Relaxed surfaces of MnGa2Co5 (P4/mmm)

Miller indices refer to the conventional cell with roughly a = 4.0 Å, c = 5.7 Å. A slab's termination, or an adsorbate's site, needn't be the most stable one. Unless it was free, the lattice is the bulk crystal's, which may come from another functional.

A (100) slab (15 Co, 6 Ga and 3 Mn atoms, net moment 33.1 μB), relaxed in r2SCAN with the first 8 atoms held:
24
Lattice="4.017 0 0 0 5.7284 0 0 0 24.3225" pbc="T T F"
Mn 0 0 11.157
Co 2.009 1.479 11.157
Ga 0 2.864 11.157
Co 2.009 4.249 11.157
Ga 2.009 0 13.166
Co 0 1.479 13.166
Co 2.009 2.864 13.166
Co 0 4.249 13.166
Ga 0 2.864 6.975
Mn 0 0 7.111
Co 2.009 1.51 7.235
Co 2.009 4.219 7.235
Co 0 1.49 9.1
Co 0 4.238 9.1
Ga 2.009 0 9.178
Co 2.009 2.864 9.173
Mn 0 0 15.181
Co 2.009 1.464 15.195
Ga 0 2.864 15.167
Co 2.009 4.265 15.195
Co 2.009 2.864 17.069
Co 0 1.485 17.22
Co 0 4.244 17.22
Ga 2.009 0 17.25

A (112) slab (30 Co, 12 Ga and 6 Mn atoms, net moment 65.4 μB), relaxed in r2SCAN:
48
Lattice="5.6809 0 0 0 8.0677 0 0 0 24.4304" pbc="T T F"
Ga 2.84 0.062 6.987
Ga 2.84 4.046 7.148
Co 1.398 1.984 7.167
Co 4.283 1.984 7.167
Mn 0 4.078 7.167
Co 0 0.039 7.301
Co 1.463 6.153 7.256
Co 4.218 6.153 7.256
Co 1.454 0.013 9.132
Co 4.227 0.013 9.132
Ga 0 2.064 9.211
Mn 2.84 2.073 9.18
Co 1.417 4.121 9.206
Co 4.264 4.121 9.206
Ga 0 6.106 9.216
Co 2.84 6.101 9.221
Mn 0 0.069 11.194
Ga 2.84 0.064 11.207
Co 1.423 2.118 11.239
Co 4.258 2.118 11.239
Co 0 4.098 11.205
Ga 2.84 4.102 11.2
Co 1.416 6.082 11.195
Co 4.265 6.082 11.195
Co 1.425 0.12 13.236
Co 4.256 0.12 13.236
Ga 0 2.1 13.231
Co 2.84 2.104 13.226
Co 1.418 4.084 13.191
Co 4.263 4.084 13.191
Ga 0 6.138 13.223
Mn 2.84 6.132 13.236
Co 0 0.101 15.21
Ga 2.84 0.096 15.214
Co 1.424 2.081 15.225
Co 4.257 2.081 15.225
Ga 2.84 4.138 15.22
Mn 0 4.129 15.25
Co 1.386 6.189 15.298
Co 4.295 6.189 15.298
Co 2.84 6.163 17.129
Co 1.378 0.049 17.175
Co 4.303 0.049 17.175
Mn 2.84 2.124 17.263
Ga 0 2.156 17.282
Co 1.443 4.218 17.264
Co 4.238 4.218 17.264
Ga 0 6.14 17.444

A (001) slab (10 Co, 4 Ga and 2 Mn atoms, net moment 22.5 μB), relaxed in r2SCAN with the first 8 atoms held:
16
Lattice="4.017 0 0 0 4.017 0 0 0 24.2577" pbc="T T F"
Co 2.009 0 9.91
Co 0 2.009 9.91
Mn 0 0 11.389
Ga 2.009 2.009 11.389
Co 2.009 0 12.868
Co 0 2.009 12.868
Ga 0 0 14.254
Co 2.009 2.009 14.254
Co 2.009 0 7.196
Co 0 2.009 7.196
Co 2.009 2.009 8.443
Ga 0 0 8.553
Co 2.009 0 15.672
Co 0 2.009 15.672
Ga 2.009 2.009 17.039
Mn 0 0 17.149

A (113) slab (35 Co, 14 Ga and 7 Mn atoms, net moment 78 μB), relaxed in r2SCAN with the first 20 atoms held:
56
Lattice="5.6809 0 0 2.8405 10.2678 0 0 0 24.9377" pbc="T T F"
Ga 2.84 7.151 10.667
Co 5.681 7.151 10.667
Co 4.261 9.103 11.024
Co 7.101 9.103 11.024
Mn 2.84 0.839 11.459
Ga 5.681 0.839 11.459
Co 1.42 2.842 11.894
Co 4.261 2.842 11.894
Co 2.84 4.794 12.251
Ga 5.681 4.794 12.251
Co 4.261 6.745 12.608
Co 7.101 6.745 12.608
Mn 2.84 8.749 13.044
Ga 5.681 8.749 13.044
Co 1.42 0.485 13.479
Co 4.261 0.485 13.479
Ga 2.84 2.436 13.836
Co 5.681 2.436 13.836
Co 1.42 4.388 14.193
Co 4.261 4.388 14.193
Ga 5.681 1.585 7.343
Co 4.122 9.767 7.259
Co 7.24 9.767 7.259
Co 2.84 1.548 7.628
Co 1.441 3.48 7.841
Co 4.24 3.48 7.841
Mn 2.84 5.548 8.273
Ga 5.681 5.507 8.26
Co 4.317 7.603 8.645
Co 7.044 7.603 8.645
Ga 5.681 9.535 9.123
Co 2.84 9.457 9.17
Co 1.385 1.172 9.421
Co 4.296 1.172 9.421
Mn 5.681 3.194 9.85
Ga 2.84 3.182 9.876
Co 4.258 5.207 10.29
Co 7.104 5.207 10.29
Ga 2.84 6.394 14.615
Mn 5.681 6.388 14.643
Co 4.293 8.398 15.064
Co 7.069 8.398 15.064
Co 2.84 0.068 15.417
Ga 5.681 0.081 15.396
Co 1.401 2.056 15.779
Co 4.28 2.056 15.779
Mn 2.84 4.036 16.249
Ga 5.681 4.087 16.236
Co 4.234 6.095 16.647
Co 7.127 6.095 16.647
Co 2.84 8.023 16.856
Ga 5.681 7.96 17.162
Co 4.263 9.911 17.333
Co 7.099 9.911 17.333
Ga 2.84 1.604 17.685
Mn 5.681 1.689 17.764
